Relaxed crystal structures

TaRhGe (Pnma), relaxed in r2SCAN:
{"group": "Pnma", "cell": {"a": 6.431, "b": 3.828, "c": 7.425}, "sites": [["Ta", "4c", 0.0279, 0.25, 0.6779], ["Rh", "4c", 0.1435, 0.25, 0.0632], ["Ge", "4c", 0.2599, 0.25, 0.3759]]}

VRhGe (Pnma), relaxed in r2SCAN:
{"group": "Pnma", "cell": {"a": 6.02, "b": 3.979, "c": 7.309}, "sites": [["V", "4c", 0.0303, 0.25, 0.6963], ["Rh", "4c", 0.1552, 0.25, 0.0582], ["Ge", "4c", 0.25, 0.25, 0.3825]]}

VRhGe (Pnma), no spin, relaxed in r2SCAN:
{"group": "Pnma", "cell": {"a": 6.163, "b": 3.793, "c": 7.287}, "sites": [["V", "4c", 0.0319, 0.25, 0.6854], ["Rh", "4c", 0.1456, 0.25, 0.0628], ["Ge", "4c", 0.2471, 0.25, 0.3794]]}

RhGe (Pnma), no spin, relaxed in r2SCAN:
{"group": "Pnma", "cell": {"a": 5.653, "b": 3.336, "c": 6.411}, "sites": [["Rh", "4c", 0.0044, 0.25, 0.204], ["Ge", "4c", 0.1926, 0.25, 0.5664]]}

VRh3Ge4 (Pm), relaxed in r2SCAN:
{"group": "Pm", "cell": {"a": 5.837, "b": 3.196, "c": 6.54, "beta": 90.08}, "sites": [["V", "1a", 0.004, 0, 0.204], ["Rh", "1b", 0.49, 0.5, 0.7038], ["Rh", "1b", 0.993, 0.5, 0.8235], ["Rh", "1a", 0.5006, 0, 0.298], ["Ge", "1a", 0.189, 0, 0.5702], ["Ge", "1b", 0.3193, 0.5, 0.0622], ["Ge", "1b", 0.8006, 0.5, 0.4549], ["Ge", "1a", 0.6845, 0, 0.9401]]}

VIr3Ge4 (Pm), relaxed in r2SCAN:
{"group": "Pm", "cell": {"a": 5.554, "b": 3.645, "c": 6.227, "beta": 89.99}, "sites": [["V", "1a", 0.004, 0, 0.204], ["Ir", "1b", 0.4916, 0.5, 0.7137], ["Ir", "1b", 0.9909, 0.5, 0.8243], ["Ir", "1a", 0.4895, 0, 0.3083], ["Ge", "1a", 0.1855, 0, 0.6043], ["Ge", "1b", 0.3247, 0.5, 0.0914], ["Ge", "1b", 0.7979, 0.5, 0.4314], ["Ge", "1a", 0.6755, 0, 0.9271]]}

TaIr3Ge4 (Pm), no spin, relaxed in r2SCAN:
{"group": "Pm", "cell": {"a": 5.577, "b": 3.711, "c": 6.244, "beta": 90.29}, "sites": [["Ta", "1a", 0.004, 0, 0.204], ["Ir", "1b", 0.4793, 0.5, 0.713], ["Ir", "1b", 0.983, 0.5, 0.8453], ["Ir", "1a", 0.4862, 0, 0.3066], ["Ge", "1a", 0.1729, 0, 0.6085], ["Ge", "1b", 0.3378, 0.5, 0.0913], ["Ge", "1b", 0.7982, 0.5, 0.4458], ["Ge", "1a", 0.6617, 0, 0.9166]]}

VRh3Ge2 (P21/m), relaxed in r2SCAN:
{"group": "P2_1/m", "cell": {"a": 5.594, "b": 4.017, "c": 7.547, "beta": 90.67}, "sites": [["V", "2e", 0.0342, 0.25, 0.7122], ["Rh", "2e", 0.5317, 0.25, 0.7977], ["Rh", "2e", 0.156, 0.25, 0.0674], ["Rh", "2e", 0.6821, 0.25, 0.4317], ["Ge", "2e", 0.2441, 0.25, 0.3896], ["Ge", "2e", 0.7151, 0.25, 0.1055]]}

VRh3Ge2 (Pmn21), relaxed in r2SCAN:
{"group": "Pmn2_1", "cell": {"a": 4.023, "b": 5.651, "c": 7.479}, "sites": [["V", "2a", 0, 0.7835, 0.705], ["Rh", "2a", 0, 0.2844, 0.7873], ["Rh", "2a", 0, 0.9208, 0.052], ["Rh", "2a", 0, 0.4077, 0.4186], ["Ge", "2a", 0, 0.9686, 0.3795], ["Ge", "2a", 0, 0.4936, 0.0956]]}

VRh3Ge2 (Pmc21), relaxed in r2SCAN:
{"group": "Pmc2_1", "cell": {"a": 3.991, "b": 7.426, "c": 5.785}, "sites": [["V", "2a", 0, 0.4576, 0.033], ["Rh", "2b", 0.5, 0.056, 0.9697], ["Rh", "2a", 0, 0.8112, 0.1596], ["Rh", "2b", 0.5, 0.6847, 0.8407], ["Ge", "2a", 0, 0.1349, 0.2341], ["Ge", "2b", 0.5, 0.3591, 0.7612]]}
